Relaxed structures: YPd2Al3

In YPd2Al3, every Pd atom was replaced by Ni, Ag or Pt. Each began in the structure of YPd2Al3, and the atoms and the lattice relaxed within its symmetry.

YPd2Al3 (P6/mmm), relaxed in TPSS (VASP):
{"group": "P6/mmm", "cell": {"a": 5.356, "c": 4.217}, "sites": [["Al", "3g", 0, 0.5, 0.5], ["Pd", "2c", "1/3", "2/3", 0], ["Y", "1a", 0, 0, 0]]}

YPd2Al3 (P6/mmm), relaxed in BLYP (SIESTA):
{"group": "P6/mmm", "cell": {"a": 5.481, "c": 4.305}, "sites": [["Al", "3g", 0, 0.5, 0.5], ["Pd", "2c", "1/3", "2/3", 0], ["Y", "1a", 0, 0, 0]]}

YNi2Al3 (P6/mmm), relaxed in r2SCAN (our DFT code):
{"group": "P6/mmm", "cell": {"a": 5.23, "c": 3.97}, "sites": [["Al", "3g", 0, 0.5, 0.5], ["Ni", "2c", "1/3", "2/3", 0], ["Y", "1a", 0, 0, 0]]}

YNi2Al3 (P6/mmm), relaxed in PBEsol (our DFT code):
{"group": "P6/mmm", "cell": {"a": 5.21, "c": 3.954}, "sites": [["Al", "3g", 0, 0.5, 0.5], ["Ni", "2c", "1/3", "2/3", 0], ["Y", "1a", 0, 0, 0]]}

YNi2Al3 (P6/mmm), relaxed in TPSS (VASP):
{"group": "P6/mmm", "cell": {"a": 5.226, "c": 3.973}, "sites": [["Al", "3g", 0, 0.5, 0.5], ["Ni", "2c", "1/3", "2/3", 0], ["Y", "1a", 0, 0, 0]]}

YNi2Al3 (P6/mmm), relaxed in HSE06 (our DFT code):
{"group": "P6/mmm", "cell": {"a": 5.257, "c": 3.941}, "sites": [["Al", "3g", 0, 0.5, 0.5], ["Ni", "2c", "1/3", "2/3", 0], ["Y", "1a", 0, 0, 0]]}

YNi2Al3 (P6/mmm), relaxed in BLYP (SIESTA):
{"group": "P6/mmm", "cell": {"a": 5.332, "c": 4.021}, "sites": [["Al", "3g", 0, 0.5, 0.5], ["Ni", "2c", "1/3", "2/3", 0], ["Y", "1a", 0, 0, 0]]}

YAg2Al3 (P6/mmm), relaxed in r2SCAN (our DFT code):
{"group": "P6/mmm", "cell": {"a": 5.462, "c": 4.327}, "sites": [["Ag", "2c", "1/3", "2/3", 0], ["Al", "3g", 0, 0.5, 0.5], ["Y", "1a", 0, 0, 0]]}

YAg2Al3 (P6/mmm), relaxed in PBEsol (our DFT code):
{"group": "P6/mmm", "cell": {"a": 5.433, "c": 4.301}, "sites": [["Ag", "2c", "1/3", "2/3", 0], ["Al", "3g", 0, 0.5, 0.5], ["Y", "1a", 0, 0, 0]]}

YAg2Al3 (P6/mmm), relaxed in TPSS (VASP):
{"group": "P6/mmm", "cell": {"a": 5.453, "c": 4.341}, "sites": [["Ag", "2c", "1/3", "2/3", 0], ["Al", "3g", 0, 0.5, 0.5], ["Y", "1a", 0, 0, 0]]}

YAg2Al3 (P6/mmm), relaxed in HSE06 (our DFT code):
{"group": "P6/mmm", "cell": {"a": 5.477, "c": 4.342}, "sites": [["Ag", "2c", "1/3", "2/3", 0], ["Al", "3g", 0, 0.5, 0.5], ["Y", "1a", 0, 0, 0]]}

YAg2Al3 (P6/mmm), relaxed in BLYP (SIESTA):
{"group": "P6/mmm", "cell": {"a": 5.58, "c": 4.443}, "sites": [["Ag", "2c", "1/3", "2/3", 0], ["Al", "3g", 0, 0.5, 0.5], ["Y", "1a", 0, 0, 0]]}

YPt2Al3 (P6/mmm), relaxed in vdW-DF3-opt2 (Quantum ESPRESSO):
{"group": "P6/mmm", "cell": {"a": 5.37, "c": 4.182}, "sites": [["Al", "3g", 0, 0.5, 0.5], ["Pt", "2c", "1/3", "2/3", 0], ["Y", "1a", 0, 0, 0]]}

YPt2Al3 (P6/mmm), relaxed in TPSS (VASP):
{"group": "P6/mmm", "cell": {"a": 5.373, "c": 4.197}, "sites": [["Al", "3g", 0, 0.5, 0.5], ["Pt", "2c", "1/3", "2/3", 0], ["Y", "1a", 0, 0, 0]]}

YPt2Al3 (P6/mmm), relaxed in BLYP (SIESTA):
{"group": "P6/mmm", "cell": {"a": 5.504, "c": 4.253}, "sites": [["Al", "3g", 0, 0.5, 0.5], ["Pt", "2c", "1/3", "2/3", 0], ["Y", "1a", 0, 0, 0]]}

YNi2Al3 (P6/mmm), held on the lattice of YPd2Al3, spin-polarized, relaxed in r2SCAN (our DFT code):
{"group": "P6/mmm", "cell": {"a": 5.361, "c": 4.204}, "sites": [["Al", "3g", 0, 0.5, 0.5], ["Ni", "2c", "1/3", "2/3", 0], ["Y", "1a", 0, 0, 0]]}

YNi2Al3 (P6/mmm), held on the lattice of YPd2Al3, spin-polarized, relaxed in PBEsol (our DFT code):
{"group": "P6/mmm", "cell": {"a": 5.335, "c": 4.184}, "sites": [["Al", "3g", 0, 0.5, 0.5], ["Ni", "2c", "1/3", "2/3", 0], ["Y", "1a", 0, 0, 0]]}

YNi2Al3 (P6/mmm), held on the lattice of YPd2Al3, spin-polarized, relaxed in TPSS (VASP):
{"group": "P6/mmm", "cell": {"a": 5.356, "c": 4.217}, "sites": [["Al", "3g", 0, 0.5, 0.5], ["Ni", "2c", "1/3", "2/3", 0], ["Y", "1a", 0, 0, 0]]}

YNi2Al3 (P6/mmm), held on the lattice of YPd2Al3, spin-polarized, relaxed in BLYP (SIESTA):
{"group": "P6/mmm", "cell": {"a": 5.481, "c": 4.305}, "sites": [["Al", "3g", 0, 0.5, 0.5], ["Ni", "2c", "1/3", "2/3", 0], ["Y", "1a", 0, 0, 0]]}
